Relaxed structures from a DFT study of interstitial Na at the prismatic stacking fault on (11-20) in AlN (P63mc)

They can include metastable forms and reference structures, such as a clean host or a free molecule. Learned potentials proposed many of the starting structures, and made any amorphous part.

A guest at one site (Al120N120Na, charge +1), relaxed in r2SCAN:
241
Lattice="9.9579 0 0 0 10.7633 0 -2.4895 0 23.4933" pbc="T T T"
Al 0.013 0.897 0.713
N 3.092 0.898 0.715
Al 4.992 0.898 0.711
N 8.071 0.898 0.715
N 0.603 4.485 0.717
Al 2.503 4.485 0.715
N 5.582 4.486 0.715
Al 7.482 4.486 0.714
Al 0.013 6.279 0.713
N 3.092 6.279 0.715
Al 4.992 6.279 0.711
N 8.071 6.279 0.714
N 0.603 9.867 0.716
Al 2.502 9.867 0.713
N 5.582 9.868 0.715
Al 7.481 9.868 0.713
N 0.602 1.793 2.27
Al 2.501 1.794 2.265
N 5.581 1.794 2.268
Al 7.481 1.794 2.264
Al 0.013 3.587 2.266
N 3.091 3.587 2.273
Al 4.991 3.587 2.263
N 8.071 3.588 2.27
N 0.602 7.175 2.269
Al 2.501 7.175 2.264
N 5.581 7.176 2.267
Al 7.481 7.176 2.263
Al 0.012 8.968 2.264
N 3.092 8.969 2.268
Al 4.991 8.969 2.262
N 8.07 8.969 2.268
Al 0.01 0.894 3.817
N 3.09 0.897 3.823
Al 4.989 0.894 3.812
N 8.069 0.897 3.822
N 0.601 4.482 3.827
Al 2.5 4.484 3.821
N 5.579 4.483 3.823
Al 7.48 4.485 3.817
Al 0.011 6.276 3.815
N 3.091 6.277 3.822
Al 4.99 6.276 3.811
N 8.069 6.278 3.82
N 0.6 9.864 3.822
Al 2.5 9.865 3.814
N 5.58 9.865 3.821
Al 7.48 9.867 3.814
N 0.597 1.789 5.38
Al 2.495 1.795 5.367
N 5.579 1.79 5.374
Al 7.48 1.795 5.367
Al 0.01 3.582 5.372
N 3.089 3.587 5.389
Al 4.988 3.58 5.363
N 8.068 3.588 5.379
N 0.599 7.17 5.377
Al 2.497 7.173 5.366
N 5.577 7.171 5.372
Al 7.479 7.176 5.364
Al 0.009 8.965 5.367
N 3.089 8.968 5.375
Al 4.988 8.965 5.364
N 8.066 8.97 5.375
Al 0.003 0.888 6.922
N 3.084 0.909 6.931
Al 4.981 0.889 6.907
N 8.062 0.907 6.931
N 0.597 4.465 6.942
Al 2.495 4.48 6.934
N 5.579 4.471 6.925
Al 7.48 4.49 6.919
Al 0.007 6.262 6.916
N 3.083 6.273 6.93
Al 4.981 6.259 6.903
N 8.068 6.278 6.922
N 0.596 9.861 6.927
Al 2.493 9.879 6.91
N 5.574 9.86 6.931
Al 7.476 9.876 6.915
N 0.596 1.783 8.494
Al 2.485 1.795 8.486
N 5.57 1.776 8.493
Al 7.474 1.808 8.483
Al -0.009 3.566 8.492
N 3.101 3.593 8.54
Al 5.01 3.59 8.469
N 8.051 3.597 8.496
N 5.584 7.143 8.454
N 0.599 7.166 8.47
Al 2.486 7.208 8.459
Al 7.475 7.191 8.462
Al 0.002 8.944 8.466
Al 4.985 8.909 8.452
N 3.096 8.976 8.46
N 8.072 8.968 8.464
Al 5.042 0.697 9.906
Al -0.003 0.87 10.001
N 3.106 0.895 10.004
N 8.058 0.93 9.998
N 0.58 4.45 10.007
Al 7.469 4.506 10.018
Al 2.447 4.603 9.978
Al -0.007 6.303 10.001
Al 4.983 6.31 9.992
N 3.085 6.403 10.011
N 8.061 6.36 10.002
N 5.601 9.693 10.016
N 0.592 9.78 10.008
Al 2.485 9.819 9.994
Al 7.503 9.823 10.008
N 5.558 4.437 10.055
Na 4.093 2.693 10.908
Al 2.447 0.782 11.838
N 0.58 0.935 11.81
N 5.558 0.948 11.762
Al 7.468 0.879 11.798
Al -0.003 4.516 11.815
N 3.106 4.49 11.813
N 8.058 4.455 11.819
Al 2.485 6.33 11.823
Al 7.503 6.325 11.809
N 0.592 6.369 11.809
N 5.601 6.455 11.801
N 3.085 9.746 11.806
Al -0.007 9.845 11.816
Al 4.983 9.838 11.825
N 8.061 9.789 11.815
Al 5.042 4.688 11.91
Al -0.009 1.819 13.325
N 3.101 1.792 13.277
Al 5.01 1.795 13.347
N 8.051 1.788 13.321
N 0.596 3.602 13.323
Al 2.485 3.591 13.331
N 5.57 3.609 13.324
Al 7.474 3.577 13.333
N 0.599 8.983 13.347
Al 0.002 7.205 13.351
N 3.096 7.173 13.357
Al 4.985 7.24 13.365
N 8.072 7.18 13.352
Al 2.486 8.94 13.358
N 5.584 9.005 13.363
Al 7.475 8.958 13.355
N 0.597 0.92 14.875
Al 2.495 0.905 14.882
N 5.579 0.914 14.892
Al 7.48 0.895 14.898
Al 0.002 4.497 14.895
N 3.084 4.476 14.885
Al 4.981 4.496 14.91
N 8.062 4.478 14.886
N 0.596 6.287 14.89
Al 2.493 6.27 14.907
N 5.574 6.289 14.885
Al 7.476 6.272 14.901
Al 0.007 9.887 14.901
N 3.083 9.876 14.886
Al 4.981 9.889 14.914
N 8.068 9.871 14.895
Al 0.01 1.803 16.445
N 3.088 1.798 16.428
N 8.068 1.797 16.438
N 0.597 3.596 16.437
Al 2.495 3.59 16.449
N 5.579 3.595 16.442
Al 7.48 3.59 16.45
N 3.088 7.18 16.442
N 8.066 7.178 16.442
N 0.599 8.978 16.44
N 5.577 8.977 16.444
Al 4.988 1.805 16.454
Al 0.008 7.183 16.45
Al 4.988 7.183 16.453
Al 2.497 8.975 16.45
Al 7.479 8.973 16.452
N 0.601 0.903 17.99
Al 2.5 0.901 17.995
N 5.579 0.903 17.994
Al 7.48 0.9 18
N -1.889 4.488 17.995
Al 0.01 4.491 18
N 3.09 4.489 17.993
Al 4.989 4.491 18.004
N 0.6 6.284 17.995
Al 2.499 6.283 18.002
N 5.579 6.283 17.995
Al 7.479 6.282 18.003
N -1.889 9.871 17.997
Al 0.011 9.873 18.001
N 3.09 9.872 17.995
Al 4.99 9.872 18.005
N -1.887 1.798 19.547
N 3.091 1.798 19.543
N 0.602 3.592 19.547
N 5.581 3.591 19.548
N -1.888 7.179 19.549
N 3.091 7.18 19.548
N 0.602 8.974 19.547
N 5.581 8.973 19.549
Al 0.012 1.798 19.55
Al 4.991 1.798 19.553
Al 2.501 3.591 19.552
Al 7.481 3.591 19.553
Al 0.012 7.18 19.553
Al 4.991 7.18 19.554
Al 2.501 8.973 19.552
Al 7.481 8.973 19.554
N 0.603 0.9 21.1
Al 2.502 0.9 21.101
N 5.582 0.9 21.101
Al 7.482 0.899 21.103
N -1.887 4.487 21.102
Al 0.013 4.488 21.104
N 3.092 4.488 21.101
Al 4.992 4.488 21.105
N 0.603 6.281 21.101
Al 2.502 6.281 21.104
N 5.582 6.281 21.101
Al 7.481 6.281 21.104
N -1.887 9.87 21.103
Al 0.013 9.87 21.104
N 3.092 9.87 21.101
Al 4.992 9.87 21.105
N -1.886 1.796 22.655
Al 0.013 1.796 22.654
N 3.092 1.796 22.653
Al 4.992 1.796 22.655
N 0.603 3.589 22.656
Al 2.503 3.589 22.654
N 5.582 3.589 22.655
Al 7.482 3.589 22.656
N -1.886 7.177 22.656
Al 0.013 7.177 22.655
N 3.093 7.178 22.655
Al 4.992 7.178 22.655
N 0.603 8.971 22.654
Al 2.503 8.971 22.654
N 5.582 8.971 22.655
Al 7.482 8.971 22.655

A guest at one site (Al120N120Na, charge +1), relaxed in r2SCAN:
241
Lattice="9.9579 0 0 0 10.7633 0 -2.4895 0 23.4933" pbc="T T T"
N 3.071 0.9 0.709
Al 4.982 0.908 0.73
N 8.028 0.905 0.723
N 0.595 4.491 0.724
Al 2.493 4.53 0.744
N 5.581 4.5 0.732
Al 7.476 4.495 0.732
Al 0.003 6.281 0.732
N 3.083 6.314 0.733
Al 4.986 6.291 0.732
N 8.065 6.288 0.72
N 0.596 9.855 0.749
N 5.546 9.865 0.732
Al 7.452 9.867 0.733
Al -0.058 0.937 0.784
Al 2.598 9.784 0.883
N 0.59 1.806 2.295
Al 2.491 1.802 2.287
N 5.564 1.799 2.28
Al 7.458 1.806 2.295
Al 0.004 3.602 2.29
N 3.082 3.595 2.27
Al 4.984 3.596 2.284
N 8.064 3.593 2.277
N 0.596 7.177 2.285
Al 2.494 7.154 2.315
N 5.586 7.168 2.285
Al 7.48 7.171 2.287
Al -0.008 8.965 2.301
Al 5.026 8.956 2.319
N 8.052 8.974 2.279
N 3.128 8.928 2.373
N 3.084 0.897 3.829
Al 4.986 0.899 3.843
N 8.066 0.903 3.83
N 0.599 4.486 3.835
Al 2.498 4.479 3.846
N 5.578 4.481 3.833
Al 7.477 4.487 3.84
Al 0.008 6.277 3.847
N 3.091 6.266 3.847
Al 4.992 6.272 3.846
N 8.069 6.28 3.833
N 0.598 9.867 3.839
N 5.586 9.873 3.848
Al 7.481 9.873 3.849
Al 0.006 0.899 3.852
Al 2.495 9.869 3.886
N 0.601 1.792 5.391
Al 2.5 1.796 5.396
N 5.578 1.791 5.387
Al 7.478 1.799 5.394
Al 0.01 3.586 5.393
N 3.091 3.585 5.388
Al 4.99 3.584 5.393
N 8.069 3.59 5.385
N 0.603 7.174 5.389
Al 2.502 7.174 5.402
N 5.581 7.173 5.388
Al 7.48 7.178 5.393
Al 0.011 8.965 5.4
N 3.093 8.968 5.41
Al 4.993 8.966 5.403
N 8.071 8.972 5.389
Al 0.01 0.887 6.943
N 3.092 0.902 6.939
Al 4.991 0.886 6.942
N 8.071 0.904 6.937
N 0.603 4.477 6.938
Al 2.501 4.493 6.942
N 5.582 4.477 6.937
Al 7.479 4.495 6.939
Al 0.011 6.267 6.942
N 3.094 6.282 6.943
Al 4.991 6.267 6.942
N 8.072 6.286 6.937
N 0.603 9.86 6.942
N 5.584 9.86 6.944
Al 7.48 9.877 6.943
Al 2.5 9.876 6.955
N 0.612 1.786 8.486
Al 2.503 1.816 8.497
N 5.591 1.786 8.486
Al 7.482 1.817 8.495
Al 0.014 3.565 8.495
N 3.102 3.594 8.486
Al 4.993 3.565 8.495
N 8.08 3.596 8.484
N 0.612 7.167 8.486
Al 2.504 7.196 8.499
N 5.592 7.167 8.487
Al 7.482 7.197 8.495
Al 0.013 8.946 8.498
Al 4.994 8.946 8.499
N 3.103 8.975 8.494
N 8.081 8.977 8.487
Al 0.022 0.895 10.011
Al 5.001 0.894 10.011
N 3.105 0.959 10.011
N 8.084 0.96 10.01
N 0.616 4.42 10.01
N 5.595 4.421 10.011
Al 2.511 4.486 10.012
Al 7.49 4.486 10.01
Al 0.022 6.274 10.011
N 3.106 6.338 10.012
Al 5.001 6.274 10.012
N 8.084 6.34 10.01
N 0.616 9.805 10.01
N 5.596 9.805 10.012
Al 2.511 9.869 10.014
Al 7.49 9.87 10.011
Al 2.512 0.895 11.812
Al 7.49 0.895 11.81
N 0.616 0.959 11.811
N 5.595 0.96 11.812
N 3.106 4.421 11.813
N 8.084 4.421 11.811
Al 0.022 4.486 11.811
Al 5.001 4.487 11.812
N 0.616 6.339 11.81
Al 2.511 6.274 11.812
N 5.595 6.34 11.812
Al 7.49 6.274 11.811
N 3.107 9.805 11.812
N 8.084 9.805 11.811
Al 0.021 9.869 11.808
Al 5.001 9.87 11.812
Al 0.014 1.816 13.326
N 3.102 1.786 13.337
Al 4.993 1.817 13.327
N 8.081 1.786 13.335
N 0.612 3.595 13.336
Al 2.504 3.565 13.328
N 5.591 3.596 13.338
Al 7.482 3.565 13.327
Al 0.014 7.196 13.323
N 3.102 7.167 13.336
Al 4.993 7.197 13.327
N 8.081 7.167 13.335
Al 2.504 8.946 13.324
Al 7.482 8.946 13.324
N 0.613 8.975 13.329
N 5.592 8.977 13.336
N 0.603 0.903 14.883
Al 2.501 0.886 14.881
N 5.582 0.905 14.886
Al 7.479 0.887 14.878
Al 0.011 4.493 14.881
N 3.093 4.477 14.886
Al 4.99 4.495 14.883
N 8.072 4.477 14.884
N 0.604 6.282 14.879
Al 2.502 6.267 14.88
N 5.582 6.286 14.885
Al 7.48 6.268 14.88
Al 0.011 9.876 14.867
N 3.095 9.86 14.879
Al 4.991 9.877 14.879
N 8.071 9.86 14.88
Al 0.011 1.796 16.426
N 3.089 1.792 16.436
Al 4.989 1.799 16.429
N 8.07 1.793 16.431
N 0.602 3.585 16.435
Al 2.501 3.584 16.43
N 5.58 3.591 16.437
Al 7.479 3.586 16.429
Al 0.013 7.174 16.42
N 3.092 7.173 16.435
Al 4.991 7.179 16.43
N 8.072 7.174 16.433
N 0.604 8.968 16.412
Al 2.504 8.966 16.42
N 5.582 8.972 16.434
Al 7.479 8.965 16.422
Al 0.006 9.869 17.937
N 0.594 0.897 17.993
Al 2.497 0.899 17.98
N 5.576 0.903 17.993
Al 7.474 0.899 17.971
N -1.89 4.486 17.987
Al 0.009 4.479 17.976
N 3.089 4.481 17.99
Al 4.988 4.488 17.982
N 0.602 6.266 17.975
Al 2.503 6.273 17.977
N 5.58 6.28 17.989
Al 7.477 6.277 17.976
N -1.891 9.867 17.984
N 3.097 9.873 17.975
Al 4.992 9.873 17.974
N 0.639 8.928 19.449
N -1.9 1.806 19.528
Al 0.001 1.802 19.536
N 3.075 1.799 19.543
Al 4.969 1.806 19.528
Al 2.495 3.597 19.539
N 5.575 3.593 19.546
Al 7.473 3.602 19.533
N -1.893 7.177 19.538
Al 0.004 7.154 19.507
N 3.097 7.168 19.538
Al 4.991 7.171 19.536
Al 2.537 8.956 19.504
N 5.563 8.974 19.544
Al 7.46 8.965 19.522
N 0.593 3.595 19.553
Al 0.109 9.784 20.94
Al 7.41 0.937 21.039
N 0.582 0.9 21.114
Al 2.493 0.908 21.093
N 5.539 0.905 21.1
N -1.894 4.491 21.099
Al 0.003 4.53 21.079
N 3.091 4.5 21.091
Al 4.987 4.495 21.091
N 0.594 6.314 21.09
Al 2.497 6.291 21.091
N 5.575 6.288 21.103
Al 7.472 6.281 21.09
N -1.893 9.855 21.074
N 3.057 9.865 21.091
Al 4.963 9.866 21.09
Na -0.861 0.005 22.658
N -1.894 1.832 22.658
N 3.056 1.812 22.658
Al 4.962 1.809 22.658
Al 0.108 1.984 22.658
Al 2.535 3.636 22.658
N 5.559 3.599 22.658
Al 7.458 3.615 22.658
N 0.635 3.707 22.658
N -1.9 7.162 22.658
Al 0.002 7.186 22.658
N 3.073 7.178 22.658
Al 4.968 7.166 22.658
Al 7.409 8.908 22.658
N 0.583 8.995 22.658
Al 2.493 8.97 22.658
N 5.538 8.973 22.658

A guest at one site (Al120N120Na, charge +1), relaxed in r2SCAN:
241
Lattice="9.9579 0 0 0 10.7633 0 -2.4895 0 23.4933" pbc="T T T"
Al -0.012 0.888 0.741
N 3.078 0.887 0.74
Al 4.979 0.892 0.732
N 8.052 0.895 0.725
N 0.583 4.483 0.725
Al 2.48 4.492 0.747
Al 0.011 6.286 0.732
N 3.085 6.28 0.73
N 8.074 6.289 0.731
N 0.594 9.865 0.722
Al 2.492 9.855 0.736
N 5.57 9.862 0.716
Al 7.473 9.86 0.729
N 5.616 4.53 0.819
Al 7.515 4.501 0.765
Al 4.982 6.304 0.761
N 0.596 1.792 2.276
Al 2.494 1.794 2.297
N 5.572 1.798 2.275
Al 7.474 1.795 2.289
Al 0.011 3.585 2.294
N 3.087 3.59 2.285
Al 4.984 3.589 2.332
N 8.075 3.584 2.294
N 0.6 7.178 2.279
Al 2.497 7.179 2.292
N 5.58 7.192 2.293
Al 7.48 7.184 2.291
Al 0.007 8.97 2.286
N 3.088 8.97 2.281
Al 4.986 8.979 2.292
N 8.066 8.975 2.279
Al 0.008 0.897 3.839
N 3.09 0.9 3.835
Al 4.988 0.899 3.842
N 8.067 0.901 3.832
N 0.602 4.487 3.833
Al 2.499 4.491 3.846
Al 7.482 4.49 3.849
Al 0.011 6.28 3.838
N 3.092 6.282 3.833
Al 4.991 6.285 3.848
N 8.07 6.282 3.832
N 0.6 9.868 3.829
Al 2.498 9.87 3.839
N 5.58 9.874 3.832
Al 7.479 9.872 3.839
N 5.582 4.491 3.854
N 0.602 1.795 5.384
Al 2.501 1.8 5.392
N 5.581 1.797 5.386
Al 7.481 1.8 5.39
Al 0.013 3.588 5.391
N 3.092 3.592 5.388
Al 4.991 3.589 5.403
N 8.073 3.592 5.39
N 0.603 7.177 5.384
Al 2.502 7.183 5.39
N 5.583 7.18 5.39
Al 7.482 7.183 5.391
Al 0.012 8.97 5.388
N 3.092 8.975 5.384
Al 4.991 8.972 5.39
N 8.071 8.975 5.384
Al 0.011 0.89 6.936
N 3.093 0.907 6.937
Al 4.991 0.89 6.938
N 8.072 0.907 6.936
N 0.604 4.481 6.936
Al 2.501 4.499 6.938
N 5.584 4.483 6.943
Al 7.481 4.499 6.94
Al 0.012 6.272 6.936
N 3.093 6.289 6.935
Al 4.991 6.273 6.939
N 8.073 6.289 6.936
N 0.603 9.863 6.934
Al 2.501 9.88 6.936
N 5.583 9.864 6.936
Al 7.48 9.88 6.936
N 0.612 1.789 8.483
Al 2.503 1.82 8.491
N 5.591 1.789 8.484
Al 7.483 1.819 8.492
Al 0.014 3.569 8.491
N 3.102 3.599 8.483
Al 4.993 3.569 8.494
N 8.081 3.599 8.485
N 0.612 7.172 8.482
Al 2.503 7.203 8.49
N 5.592 7.173 8.484
Al 7.483 7.202 8.491
Al 0.014 8.951 8.49
N 3.102 8.982 8.482
Al 4.993 8.951 8.491
N 8.081 8.981 8.483
Al 0.021 0.897 10.006
Al 5 0.897 10.007
N 3.105 0.963 10.008
N 8.084 0.962 10.009
N 0.616 4.427 10.006
N 5.596 4.427 10.008
Al 2.51 4.493 10.003
Al 7.49 4.492 10.006
Al 0.021 6.28 10.005
N 3.105 6.346 10.006
Al 5.001 6.281 10.006
N 8.084 6.346 10.008
N 0.615 9.807 10.008
N 5.594 9.807 10.009
Al 2.511 9.873 10.006
Al 7.49 9.872 10.007
Al 2.51 0.896 11.806
Al 7.489 0.896 11.807
N 0.615 0.962 11.808
N 5.594 0.962 11.81
N 3.106 4.426 11.802
N 8.084 4.426 11.809
Al 0.02 4.492 11.804
Al 5 4.491 11.804
N 0.615 6.345 11.808
Al 2.511 6.281 11.803
N 5.594 6.345 11.809
Al 7.489 6.279 11.807
N 3.104 9.808 11.809
N 8.083 9.807 11.81
Al 0.021 9.872 11.806
Al 5 9.872 11.807
Al 0.011 1.819 13.32
N 3.1 1.79 13.334
Al 4.991 1.819 13.322
N 8.078 1.788 13.336
N 0.61 3.598 13.33
Al 2.501 3.568 13.309
N 5.591 3.598 13.329
Al 7.481 3.568 13.321
Al 0.012 7.202 13.322
N 3.101 7.174 13.329
Al 4.992 7.202 13.322
N 8.079 7.17 13.336
Al 7.48 8.95 13.324
N 0.61 8.981 13.335
Al 2.502 8.952 13.322
N 5.589 8.981 13.336
N 0.6 0.906 14.879
Al 2.497 0.89 14.875
N 5.578 0.907 14.883
Al 7.475 0.888 14.878
Al 0.008 4.5 14.871
N 3.092 4.484 14.86
Al 4.991 4.498 14.869
N 8.071 4.48 14.881
N 0.603 6.288 14.881
Al 2.5 6.275 14.869
N 5.58 6.289 14.882
Al 7.478 6.271 14.879
Al 0.007 9.879 14.878
N 3.09 9.866 14.882
Al 4.988 9.88 14.879
N 8.068 9.861 14.885
Al 0.005 1.796 16.417
N 3.083 1.795 16.439
Al 4.985 1.797 16.427
N 8.065 1.789 16.438
N 0.597 3.592 16.429
Al 2.495 3.586 16.383
N 5.585 3.586 16.42
Al 7.48 3.582 16.421
Al 0.008 7.181 16.423
N 3.091 7.189 16.42
Al 4.991 7.186 16.424
N 8.069 7.175 16.434
N 0.599 8.973 16.432
Al 2.497 8.976 16.423
N 5.577 8.977 16.435
Al 7.476 8.968 16.429
N 3.127 4.529 17.896
N 0.588 0.888 17.975
Al 2.49 0.891 17.983
N 5.562 0.896 17.99
Al 7.457 0.887 17.974
N -1.907 4.482 17.99
Al -0.009 4.493 17.968
Al 5.025 4.502 17.95
N 0.595 6.281 17.985
Al 2.493 6.302 17.953
N 5.585 6.29 17.985
Al 7.479 6.285 17.982
N -1.895 9.864 17.993
Al 0.003 9.856 17.979
N 3.081 9.861 17.999
Al 4.983 9.861 17.985
Al 2.597 3.672 19.387
N -1.931 1.788 19.546
Al -0.059 1.757 19.486
Al 4.981 1.786 19.539
N 0.595 3.602 19.52
N 5.545 3.592 19.537
Al 7.451 3.59 19.537
N 3.082 7.143 19.536
N -1.894 7.169 19.548
Al 0.002 7.176 19.537
Al 4.984 7.166 19.538
Al 2.491 8.927 19.525
N 0.594 8.966 19.545
N 5.579 8.957 19.537
Al 7.475 8.962 19.537
N 3.07 1.794 19.559
Al 2.596 0.71 21.104
N 0.594 0.862 21.104
N 5.544 0.882 21.104
Al 7.45 0.884 21.104
Na 1.627 2.689 21.104
N -1.932 4.484 21.104
Al -0.061 4.55 21.104
N 3.071 4.462 21.104
Al 4.982 4.487 21.104
N 0.588 6.295 21.104
Al 2.49 6.27 21.104
N 5.562 6.279 21.104
Al 7.456 6.291 21.104
N 3.123 9.75 21.104
Al -0.012 9.842 21.104
Al 5.023 9.821 21.104
N -1.91 9.858 21.104
N 3.07 1.794 22.648
N -1.931 1.789 22.662
Al -0.059 1.756 22.723
Al 4.981 1.786 22.669
N 0.594 3.602 22.688
N 5.545 3.592 22.671
Al 7.451 3.591 22.672
N 3.082 7.143 22.672
N -1.894 7.169 22.659
Al 0.002 7.176 22.671
Al 4.984 7.166 22.671
Al 2.491 8.928 22.683
N 0.594 8.965 22.663
N 5.579 8.957 22.671
Al 7.475 8.962 22.671
Al 2.597 3.673 22.822

A guest at one site (Al120N120Na, charge +1), relaxed in r2SCAN:
241
Lattice="9.9579 0 0 0 10.7633 0 -2.4895 0 23.4933" pbc="T T T"
Al 0.006 0.89 0.731
N 3.083 0.894 0.723
Al 4.98 0.856 0.744
N 8.069 0.885 0.731
N 0.558 4.48 0.722
N 5.559 4.485 0.709
Al 7.47 4.478 0.729
Al -0.018 6.282 0.732
N 3.084 6.294 0.748
N 8.034 6.283 0.731
N 5.571 9.835 0.732
N 0.595 9.861 0.72
Al 2.491 9.868 0.732
Al 7.474 9.857 0.731
Al 2.43 4.448 0.783
Al 5.086 6.364 0.882
N 0.594 1.793 2.276
Al 2.492 1.784 2.289
N 5.57 1.79 2.269
Al 7.472 1.789 2.283
Al -0.012 3.579 2.294
N 3.078 3.579 2.294
Al 4.979 3.584 2.286
N 8.052 3.586 2.279
N 0.582 7.174 2.278
Al 2.48 7.184 2.3
Al 7.515 7.193 2.318
Al 0.011 8.977 2.286
N 3.084 8.972 2.284
Al 4.982 8.995 2.315
N 8.074 8.981 2.284
N 5.616 7.221 2.373
Al 0.007 0.898 3.839
N 3.088 0.899 3.834
Al 4.986 0.906 3.845
N 8.066 0.904 3.832
N 0.596 4.482 3.829
N 5.572 4.489 3.828
Al 7.474 4.487 3.842
Al 0.011 6.276 3.848
N 3.086 6.282 3.838
N 8.074 6.276 3.847
N 0.6 9.869 3.832
Al 2.497 9.871 3.846
N 5.58 9.883 3.846
Al 7.48 9.876 3.845
Al 2.494 4.486 3.851
Al 4.984 6.279 3.885
N 0.599 1.795 5.384
Al 2.498 1.8 5.393
N 5.579 1.8 5.387
Al 7.479 1.801 5.392
Al 0.008 3.587 5.393
N 3.09 3.593 5.39
Al 4.988 3.589 5.395
N 8.067 3.594 5.386
N 0.602 7.177 5.388
Al 2.499 7.184 5.399
N 5.582 7.181 5.409
Al 7.482 7.182 5.402
Al 0.011 8.97 5.392
N 3.092 8.975 5.388
Al 4.991 8.975 5.401
N 8.069 8.975 5.387
Al 0.01 0.89 6.939
N 3.092 0.908 6.937
Al 4.989 0.892 6.941
N 8.07 0.908 6.936
N 0.601 4.481 6.936
Al 2.499 4.498 6.943
N 5.581 4.483 6.938
Al 7.479 4.499 6.941
Al 0.011 6.272 6.942
N 3.091 6.289 6.941
N 8.072 6.289 6.943
N 0.602 9.863 6.936
Al 2.5 9.881 6.941
N 5.582 9.866 6.943
Al 7.48 9.882 6.942
Al 4.989 6.272 6.954
N 0.611 1.789 8.484
Al 2.502 1.82 8.494
N 5.591 1.791 8.485
Al 7.482 1.82 8.495
Al 0.013 3.569 8.494
N 3.101 3.599 8.486
Al 4.992 3.569 8.496
N 8.08 3.599 8.485
N 0.612 7.172 8.486
Al 2.502 7.203 8.497
N 5.591 7.173 8.493
Al 7.482 7.202 8.499
Al 0.013 8.952 8.495
N 3.101 8.982 8.486
Al 4.992 8.953 8.498
N 8.08 8.982 8.486
Al 0.021 0.899 10.01
Al 5 0.899 10.011
N 3.105 0.965 10.01
N 8.084 0.964 10.01
N 0.615 4.425 10.009
N 5.594 4.426 10.011
Al 2.51 4.49 10.01
Al 7.489 4.491 10.011
Al 0.021 6.279 10.01
N 3.105 6.344 10.009
Al 5 6.279 10.014
N 8.084 6.344 10.012
N 0.615 9.809 10.01
N 5.595 9.81 10.012
Al 2.51 9.875 10.01
Al 7.49 9.874 10.011
Al 2.511 0.899 11.811
Al 7.489 0.899 11.812
N 0.615 0.964 11.811
N 5.594 0.965 11.812
N 3.105 4.426 11.811
N 8.083 4.425 11.812
Al 0.021 4.491 11.81
Al 5 4.491 11.812
N 0.615 6.344 11.81
Al 2.51 6.28 11.808
N 5.595 6.344 11.812
Al 7.49 6.279 11.812
N 3.105 9.81 11.81
N 8.084 9.809 11.812
Al 0.021 9.874 11.81
Al 5 9.875 11.812
Al 0.013 1.82 13.327
N 3.101 1.791 13.336
Al 4.992 1.82 13.328
N 8.08 1.789 13.338
N 0.611 3.599 13.335
Al 2.502 3.569 13.326
N 5.59 3.599 13.337
Al 7.481 3.569 13.327
Al 0.013 7.203 13.324
N 3.102 7.173 13.329
Al 4.993 7.203 13.324
N 8.08 7.172 13.336
N 0.612 8.982 13.335
Al 2.503 8.953 13.323
N 5.591 8.982 13.336
Al 7.482 8.952 13.327
N 0.602 0.908 14.884
Al 2.5 0.892 14.881
N 5.581 0.908 14.886
Al 7.479 0.89 14.883
Al 0.009 4.498 14.878
N 3.091 4.483 14.883
Al 4.99 4.499 14.881
N 8.07 4.481 14.886
N 0.602 6.289 14.88
Al 2.499 6.273 14.867
N 5.583 6.289 14.879
Al 7.479 6.272 14.879
Al 0.01 9.881 14.88
N 3.093 9.866 14.879
Al 4.99 9.882 14.88
N 8.071 9.863 14.885
Al 0.009 1.8 16.429
N 3.09 1.8 16.434
Al 4.989 1.801 16.43
N 8.068 1.795 16.437
N 0.6 3.593 16.431
Al 2.499 3.589 16.426
N 5.577 3.594 16.436
Al 7.477 3.587 16.429
Al 0.01 7.184 16.422
N 3.092 7.181 16.412
Al 4.992 7.182 16.42
N 8.07 7.177 16.434
N 0.602 8.975 16.433
Al 2.501 8.975 16.42
N 5.58 8.975 16.434
Al 7.479 8.97 16.43
Al 2.494 6.279 17.936
N 0.598 0.899 17.987
Al 2.496 0.906 17.976
N 5.577 0.904 17.99
Al 7.476 0.898 17.982
N -1.893 4.482 17.992
Al 0.004 4.486 17.97
N 3.082 4.489 17.993
Al 4.984 4.487 17.98
N 0.597 6.282 17.983
N 5.585 6.276 17.975
Al 7.48 6.276 17.974
N -1.89 9.869 17.989
Al 0.007 9.871 17.976
N 3.09 9.883 17.975
Al 4.99 9.876 17.977
N 3.127 7.221 19.449
N -1.896 1.793 19.546
Al 0.003 1.784 19.533
Al 4.983 1.789 19.539
N 0.588 3.579 19.528
Al 2.489 3.584 19.536
N 5.562 3.586 19.543
Al 7.457 3.579 19.528
N -1.907 7.174 19.543
Al -0.01 7.184 19.521
Al 5.025 7.193 19.504
N 0.595 8.972 19.538
Al 2.492 8.995 19.507
N 5.584 8.981 19.537
Al 7.479 8.977 19.536
N 3.08 1.79 19.552
Al 2.597 6.364 20.94
Al -0.06 4.448 21.039
N 0.594 0.894 21.098
Al 2.491 0.856 21.078
N 5.579 0.885 21.091
Al 7.475 0.89 21.091
N -1.931 4.48 21.099
N 3.069 4.485 21.113
Al 4.981 4.478 21.092
N 0.594 6.294 21.073
N 5.545 6.283 21.09
Al 7.451 6.282 21.09
N 3.081 9.835 21.09
N -1.895 9.861 21.102
Al 0.002 9.868 21.09
Al 4.984 9.857 21.091
N 3.123 1.678 22.657
Al 5.023 1.749 22.657
N -1.911 1.786 22.657
Al -0.012 1.77 22.657
Al 2.596 3.401 22.657
N 0.593 3.553 22.657
N 5.544 3.574 22.657
Al 7.45 3.576 22.657
Na 1.626 5.38 22.657
N -1.932 7.175 22.657
Al -0.061 7.241 22.657
N 3.071 7.154 22.658
Al 4.981 7.178 22.658
N 0.588 8.987 22.657
Al 2.489 8.962 22.657
N 5.561 8.971 22.657
Al 7.456 8.983 22.657
